Relaxed structures: P-3m1 CaMg2Sb2(0001) on R3m BaTiO3(11-20)

5 cells of CaMg2Sb2(0001) on 4 of BaTiO3(11-20), with [1-100] along [1-10-1]; the film is strained by −0.7% and −2.6% in the plane and +1.1% along its normal. The learned potential PET-MAD placed the film on the substrate, for up to three pairs of terminations. DFT then relaxed up to 6 Å on each side of the interface, with the rest of the substrate held and the rest of the film rigid, and the same atoms of each slab alone.

The interface (28 Ba, 15 Ca, 30 Mg, 84 O, 30 Sb and 28 Ti atoms), relaxed in r2SCAN+rVV10:
215
Lattice="-8.0031 0 0 3.9709 -11.3289 0 0 0 56" pbc="T T F"
O -2.057 -7.097 7.065
O 1.944 -7.097 7.065
O -6.043 -1.433 7.065
O -2.042 -1.433 7.065
Ba -4.036 -5.687 8.097
Ba -0.035 -5.687 8.097
Ba -4.021 -0.022 8.097
Ba -0.019 -0.022 8.097
O -4.073 -8.662 8.241
O -0.072 -8.662 8.241
O -4.058 -2.998 8.241
O -0.057 -2.998 8.241
Ti -2.028 -8.298 8.32
Ti 1.974 -8.298 8.32
Ti -6.014 -2.634 8.32
Ti -2.013 -2.634 8.32
O -2.075 -10.085 9.581
O 1.927 -10.085 9.581
O -6.061 -4.42 9.581
O -2.06 -4.42 9.581
O -2.062 -7.171 9.732
O 1.94 -7.171 9.732
O -6.048 -1.506 9.732
O -2.047 -1.506 9.732
Ti -1.974 -11.25 11.039
Ti 2.027 -11.25 11.039
O -4.093 -5.716 11.042
O -0.091 -5.716 11.042
Ti -5.96 -5.585 11.039
Ti -1.959 -5.585 11.039
O -4.078 -0.052 11.042
O -0.076 -0.052 11.042
Ba -4.028 -8.506 11.095
Ba -0.026 -8.506 11.095
Ba -4.012 -2.841 11.095
Ba -0.011 -2.841 11.095
O -2.071 -9.991 12.46
O 1.931 -9.991 12.46
O -2.063 -7.159 12.495
O 1.938 -7.159 12.495
O -6.057 -4.327 12.46
O -2.055 -4.327 12.46
O -6.049 -1.495 12.495
O -2.048 -1.495 12.495
O -4.093 -8.558 13.891
O -0.091 -8.558 13.891
Ti -1.986 -8.443 13.891
Ti 2.016 -8.443 13.891
Ba -4.02 -5.668 13.891
Ba -0.018 -5.668 13.891
O -4.077 -2.893 13.891
O -0.076 -2.893 13.891
Ti -5.972 -2.778 13.891
Ti -1.97 -2.778 13.891
Ba -4.004 -0.004 13.891
Ba -0.003 -0.004 13.891
O -2.071 -9.991 15.322
O 1.931 -9.991 15.322
O -2.063 -7.159 15.287
O 1.938 -7.159 15.287
O -6.057 -4.327 15.322
O -2.055 -4.327 15.322
O -6.049 -1.495 15.287
O -2.048 -1.495 15.287
Ti -1.993 -11.275 16.718
Ti 2.008 -11.275 16.718
Ba -4.027 -8.5 16.718
Ba -0.026 -8.5 16.718
O -4.085 -5.725 16.718
O -0.084 -5.725 16.718
Ti -5.979 -5.61 16.718
Ti -1.978 -5.61 16.718
Ba -4.012 -2.836 16.718
Ba -0.01 -2.836 16.718
O -4.07 -0.061 16.718
O -0.068 -0.061 16.718
O -2.071 -9.991 18.114
O 1.931 -9.991 18.114
O -2.063 -7.159 18.149
O 1.938 -7.159 18.149
O -6.057 -4.327 18.114
O -2.055 -4.327 18.114
O -6.049 -1.495 18.149
O -2.048 -1.495 18.149
O -4.093 -8.558 19.545
O -0.091 -8.558 19.545
Ti -1.986 -8.443 19.545
Ti 2.016 -8.443 19.545
Ba -4.02 -5.668 19.545
Ba -0.018 -5.668 19.545
O -4.077 -2.893 19.545
O -0.076 -2.893 19.545
Ti -5.972 -2.778 19.545
Ti -1.97 -2.778 19.545
Ba -4.004 -0.004 19.545
Ba -0.003 -0.004 19.545
O -2.064 -7.174 20.944
O 1.938 -7.142 20.93
O -6.053 -1.484 20.947
O -2.048 -1.498 20.933
O -2.067 -9.996 21.018
O 1.935 -9.979 21.028
O -2.054 -4.322 21.017
O -6.054 -4.308 21.052
Ti -1.978 -11.321 22.346
Ba -4.026 -8.53 22.319
Ba -0.019 -8.536 22.312
Ba -3.988 -2.878 22.335
Ti 2.036 -11.286 22.406
O -4.104 -5.739 22.41
O -0.092 -5.731 22.406
Ti -5.961 -5.643 22.398
Ti -1.954 -5.596 22.414
Ba -0.023 -2.878 22.36
O -4.093 -0.087 22.39
O -0.068 -0.079 22.399
O 1.922 -7.236 23.671
O -6.045 -1.564 23.745
O -2.036 -1.541 23.71
O -2.049 -7.141 23.785
O -2.088 -10.127 23.883
O 1.902 -10.145 23.886
O -2.081 -4.421 23.864
O -6.081 -4.502 23.97
O -4.144 -8.68 25.02
Ti -1.96 -8.484 24.982
Ti 2.015 -8.401 25.043
Ti -5.928 -2.808 25.042
O -0.057 -8.684 25.091
O -4.034 -3 25.133
Ti -1.987 -2.655 25.122
O -0.16 -3.038 25.169
Ba -3.969 -5.794 25.42
Ba -0.067 -5.772 25.431
Ba -7.951 -0.07 25.413
Ba -4.07 -0.076 25.353
O 1.943 -7.135 26.354
O -2.055 -1.344 26.401
O -2.16 -7.692 26.546
O -6.111 -1.746 26.458
Mg -2.019 -8.709 28.242
Mg 2.066 -7.1 28.304
Mg -5.938 -2.181 28.342
Mg -2.026 -0.579 28.263
Mg -1.853 -4.562 28.936
Sb -4.627 -9.434 28.995
Sb -4.582 -4.629 28.952
Sb -0.615 -11.176 29.081
Sb -0.46 -6.804 29.463
Sb -0.451 -2.366 29.563
Ca 0.846 -9.185 31.09
Ca -3.26 -6.947 31.114
Ca -7.147 -0.003 31.116
Ca 0.927 -4.612 31.213
Ca -3.255 -2.253 31.153
Sb -1.848 -9.127 33.024
Sb 2.165 -6.885 33.03
Sb -1.858 -4.605 33.008
Sb -5.831 -2.321 33.038
Sb -1.827 -0.067 33.037
Mg -4.499 -9.133 33.975
Mg -0.492 -6.867 33.975
Mg -4.487 -4.602 33.975
Mg -0.479 -2.336 33.975
Mg -4.475 -0.07 33.975
Mg -1.856 -9.13 35.94
Mg 2.151 -6.865 35.94
Mg -1.844 -4.599 35.94
Mg -5.839 -2.333 35.94
Mg -1.832 -0.067 35.94
Sb -4.508 -9.133 36.892
Sb -0.501 -6.867 36.892
Sb -4.496 -4.601 36.892
Sb -0.489 -2.336 36.892
Sb -4.484 -0.07 36.892
Ca 0.823 -9.132 38.767
Ca -3.172 -6.867 38.767
Ca 0.836 -4.601 38.767
Ca -3.16 -2.335 38.767
Ca -7.155 -0.069 38.767
Sb -1.848 -9.131 40.643
Sb 2.16 -6.865 40.643
Sb -1.836 -4.599 40.643
Sb -5.831 -2.333 40.643
Sb -1.823 -0.068 40.643
Mg -4.499 -9.133 41.595
Mg -0.492 -6.867 41.595
Mg -4.487 -4.602 41.595
Mg -0.479 -2.336 41.595
Mg -4.475 -0.07 41.595
Mg -1.856 -9.13 43.559
Mg 2.151 -6.865 43.559
Mg -1.844 -4.599 43.559
Mg -5.839 -2.333 43.559
Mg -1.832 -0.067 43.559
Sb -4.508 -9.133 44.511
Sb -0.501 -6.867 44.511
Sb -4.496 -4.601 44.511
Sb -0.489 -2.336 44.511
Sb -4.484 -0.07 44.511
Ca 0.833 -9.135 46.362
Ca -3.162 -6.869 46.362
Ca 0.846 -4.604 46.362
Ca -3.15 -2.338 46.362
Ca -7.145 -0.072 46.362
Sb -1.846 -9.134 48.33
Sb 2.162 -6.868 48.33
Sb -1.833 -4.602 48.33
Sb -5.829 -2.337 48.33
Sb -1.821 -0.071 48.33
Mg -4.496 -9.134 48.981
Mg -0.489 -6.869 48.981
Mg -4.484 -4.603 48.981
Mg -0.476 -2.337 48.981
Mg -4.472 -0.071 48.981

The strained slab of P-3m1 CaMg2Sb2(0001) alone (15 Ca, 30 Mg and 30 Sb atoms), relaxed in r2SCAN+rVV10:
75
Lattice="-8.0031 0 0 3.9709 -11.3289 0 0 0 33.6" pbc="T T F"
Mg -1.85 -9.118 6.587
Mg 2.158 -6.851 6.587
Mg -1.837 -4.585 6.59
Mg -5.834 -2.322 6.589
Mg -1.826 -0.055 6.585
Sb -4.497 -9.122 7.24
Sb -0.49 -6.856 7.245
Sb -4.485 -4.589 7.244
Sb -0.477 -2.322 7.249
Sb -4.473 -0.058 7.244
Ca 0.831 -9.124 9.208
Ca -3.165 -6.858 9.207
Ca 0.844 -4.594 9.21
Ca -3.152 -2.326 9.21
Ca -7.148 -0.062 9.209
Sb -1.833 -9.125 11.062
Sb 2.175 -6.859 11.062
Sb -1.821 -4.594 11.063
Sb -5.816 -2.328 11.063
Sb -1.808 -0.061 11.063
Mg -4.483 -9.128 12.01
Mg -0.475 -6.862 12.01
Mg -4.47 -4.596 12.01
Mg -0.463 -2.331 12.01
Mg -4.458 -0.065 12.01
Mg -1.84 -9.125 13.975
Mg 2.168 -6.859 13.975
Mg -1.827 -4.594 13.975
Mg -5.823 -2.328 13.975
Mg -1.815 -0.062 13.975
Sb -4.492 -9.127 14.926
Sb -0.484 -6.862 14.926
Sb -4.479 -4.596 14.926
Sb -0.472 -2.33 14.926
Sb -4.467 -0.064 14.926
Ca 0.84 -9.127 16.802
Ca -3.155 -6.861 16.802
Ca 0.852 -4.596 16.802
Ca -3.143 -2.33 16.802
Ca -7.138 -0.064 16.802
Sb -1.831 -9.125 18.678
Sb 2.177 -6.86 18.678
Sb -1.819 -4.594 18.678
Sb -5.814 -2.328 18.678
Sb -1.806 -0.062 18.678
Mg -4.483 -9.128 19.629
Mg -0.475 -6.862 19.629
Mg -4.47 -4.596 19.629
Mg -0.463 -2.331 19.629
Mg -4.458 -0.065 19.629
Mg -1.84 -9.125 21.594
Mg 2.168 -6.859 21.594
Mg -1.827 -4.594 21.594
Mg -5.823 -2.328 21.594
Mg -1.815 -0.062 21.594
Sb -4.492 -9.127 22.546
Sb -0.484 -6.862 22.546
Sb -4.479 -4.596 22.546
Sb -0.472 -2.33 22.546
Sb -4.467 -0.064 22.546
Ca 0.85 -9.13 24.397
Ca -3.145 -6.864 24.397
Ca 0.862 -4.598 24.397
Ca -3.133 -2.332 24.397
Ca -7.128 -0.067 24.397
Sb -1.829 -9.128 26.364
Sb 2.179 -6.863 26.364
Sb -1.817 -4.597 26.364
Sb -5.812 -2.331 26.364
Sb -1.804 -0.065 26.364
Mg -4.48 -9.129 27.015
Mg -0.472 -6.863 27.015
Mg -4.467 -4.597 27.015
Mg -0.46 -2.332 27.015
Mg -4.455 -0.066 27.015
